Relaxed surfaces of Pd9ZnSb2 (P4/mmm)

Miller indices refer to the conventional cell with roughly a = 4.0 Å, c = 11.9 Å. A slab's termination, or an adsorbate's site, needn't be the most stable one. Unless it was free, the lattice is the bulk crystal's, which may come from another functional.

A (113) slab (45 Pd, 10 Sb and 5 Zn atoms), relaxed in r2SCAN with the first 12 atoms held:
60
Lattice="5.6357 0 0 2.8178 14.5386 0 0 0 23.6161" pbc="T T F"
Sb 2.818 12.715 11.725
Pd 1.409 0.716 11.808
Pd 4.227 0.716 11.808
Pd 5.636 3.135 11.806
Pd 2.818 7.985 11.808
Zn 5.636 7.985 11.808
Pd 4.227 10.346 11.764
Pd 7.045 10.346 11.764
Pd 5.636 12.834 11.81
Sb 2.818 3.255 11.891
Pd 1.409 5.624 11.853
Pd 4.227 5.624 11.853
Pd 2.818 1.579 7.214
Sb 5.636 1.557 7.217
Pd 1.407 4.022 7.24
Pd 4.229 4.022 7.24
Pd 5.636 6.462 7.219
Pd 4.24 13.623 7.216
Pd 7.032 13.623 7.216
Sb 2.818 6.542 7.315
Pd 4.227 8.909 7.323
Pd 7.044 8.909 7.323
Pd 2.818 11.248 7.314
Zn 5.636 11.218 7.355
Sb 5.636 14.392 9.417
Pd 1.415 2.366 9.52
Pd 4.22 2.366 9.52
Pd 2.818 4.785 9.526
Sb 5.636 4.9 9.502
Zn 2.818 9.619 9.522
Pd 5.636 9.626 9.542
Pd 4.231 12.008 9.504
Pd 7.04 12.008 9.504
Pd 2.818 14.493 9.5
Pd 1.409 7.254 9.567
Pd 4.227 7.254 9.567
Pd 4.227 8.716 14.05
Pd 7.045 8.716 14.05
Pd 2.818 1.476 14.117
Pd 1.405 3.961 14.112
Pd 4.231 3.961 14.112
Pd 5.636 6.343 14.074
Zn 2.818 6.351 14.094
Sb 5.636 11.069 14.114
Pd 2.818 11.184 14.09
Pd 4.22 13.603 14.096
Pd 7.051 13.603 14.096
Sb 5.636 1.577 14.199
Pd 2.818 4.722 16.302
Zn 5.636 4.752 16.261
Pd 1.409 7.06 16.293
Pd 4.227 7.06 16.293
Sb 2.818 9.428 16.301
Pd 1.396 2.346 16.4
Pd 4.24 2.346 16.4
Pd 5.636 9.508 16.398
Pd 4.229 11.948 16.376
Pd 7.043 11.948 16.376
Pd 2.818 14.391 16.402
Sb 5.636 14.413 16.4

A (112) slab (45 Pd, 10 Sb and 5 Zn atoms), relaxed in r2SCAN with the first 22 atoms held:
60
Lattice="5.6357 0 0 0 13.1023 0 0 0 26.6099" pbc="T T F"
Zn 0 9.466 11.382
Pd 2.818 9.466 11.382
Pd 1.409 7.149 11.838
Pd 4.227 7.149 11.838
Pd 0 4.691 12.228
Sb 2.818 4.824 12.291
Pd 1.409 2.309 12.653
Pd 4.227 2.309 12.653
Sb 0 12.897 13.016
Pd 2.818 13.029 13.079
Pd 1.409 10.571 13.469
Pd 4.227 10.571 13.469
Pd 0 8.254 13.925
Zn 2.818 8.254 13.925
Pd 1.409 5.937 14.382
Pd 4.227 5.937 14.382
Pd 2.818 3.479 14.772
Sb 0 3.612 14.835
Pd 1.409 1.097 15.197
Pd 4.227 1.097 15.197
Sb 2.818 11.685 15.56
Pd 0 11.817 15.623
Pd 0 7.095 7.175
Sb 2.818 7.039 7.308
Pd 1.396 4.71 7.591
Pd 4.239 4.71 7.591
Sb 0 2.252 7.995
Pd 2.818 2.352 7.953
Pd 1.431 13.021 8.409
Pd 4.205 13.021 8.409
Pd 0 10.698 8.904
Zn 2.818 10.71 8.948
Pd 1.425 8.412 9.229
Pd 4.211 8.412 9.229
Pd 2.818 5.897 9.733
Sb 0 6.08 9.69
Pd 1.411 3.511 10.103
Pd 4.225 3.511 10.103
Sb 2.818 1.047 10.457
Pd 0 1.136 10.54
Pd 1.415 11.803 10.941
Pd 4.22 11.803 10.941
Pd 1.408 9.377 16.001
Pd 4.227 9.377 16.001
Pd 2.818 7.049 16.443
Zn 0 7.061 16.45
Pd 1.415 4.684 16.854
Pd 4.221 4.684 16.854
Pd 0 2.222 17.377
Sb 2.818 2.231 17.512
Pd 1.416 12.945 17.72
Pd 4.22 12.945 17.72
Sb 0 10.498 18.095
Pd 2.818 10.584 18.155
Pd 1.413 8.193 18.507
Pd 4.222 8.193 18.507
Pd 0 5.921 18.841
Zn 2.818 5.915 18.836
Pd 1.432 3.666 19.322
Pd 4.203 3.666 19.322

A (001) slab (9 Pd, 2 Sb and 1 Zn atoms), relaxed in r2SCAN with the first 4 atoms held:
12
Lattice="3.985 0 0 0 3.985 0 0 0 24.141" pbc="T T F"
Pd 0 0 11.087
Zn 1.993 1.993 11.087
Pd 1.993 0 12.982
Pd 0 1.993 12.982
Pd 0 0 7.175
Sb 1.993 1.993 7.376
Pd 1.993 0 9.204
Pd 0 1.993 9.204
Pd 0 0 14.95
Sb 1.993 1.993 15.018
Pd 1.993 0 16.896
Pd 0 1.993 16.896

A (111) slab (36 Pd, 8 Sb and 4 Zn atoms), relaxed in r2SCAN with the first 16 atoms held:
48
Lattice="5.6357 0 0 2.8178 12.1593 0 0 0 24.3662" pbc="T T F"
Pd 1.409 4.774 10.813
Pd 4.227 4.774 10.813
Pd 2.818 10.853 10.813
Zn 5.636 10.853 10.813
Sb 2.818 2.391 11.693
Pd 5.636 2.533 11.727
Pd 4.227 8.683 11.744
Pd 7.045 8.683 11.744
Pd 1.409 0.211 12.622
Pd 4.227 0.211 12.622
Pd 5.636 6.361 12.639
Sb 2.818 6.504 12.673
Pd 1.409 4.121 13.554
Pd 4.227 4.121 13.554
Zn 2.818 10.2 13.554
Pd 5.636 10.2 13.554
Pd 5.636 7.666 7.18
Pd 1.391 1.416 7.282
Pd 4.244 1.416 7.282
Sb 2.818 7.613 7.315
Pd 1.391 5.422 8.085
Pd 4.244 5.422 8.085
Zn 2.818 11.509 8.225
Pd 5.636 11.463 8.225
Sb 5.636 3.083 8.84
Pd 2.818 3.211 8.917
Pd 4.207 9.312 8.948
Pd 7.064 9.312 8.948
Pd 1.408 0.916 9.93
Pd 4.228 0.916 9.93
Pd 2.818 7.014 9.95
Sb 5.636 7.12 9.882
Pd 2.818 1.88 14.417
Pd 4.228 7.978 14.436
Pd 7.044 7.978 14.436
Sb 5.636 1.774 14.484
Pd 2.818 5.683 15.449
Pd 4.246 11.741 15.418
Pd 7.025 11.741 15.418
Sb 5.636 5.811 15.526
Zn 5.636 9.544 16.141
Pd 2.818 9.591 16.141
Pd 1.391 3.473 16.281
Pd 4.244 3.473 16.281
Sb 2.818 1.281 17.051
Pd 4.244 7.478 17.084
Pd 7.027 7.478 17.084
Pd 5.636 1.228 17.187
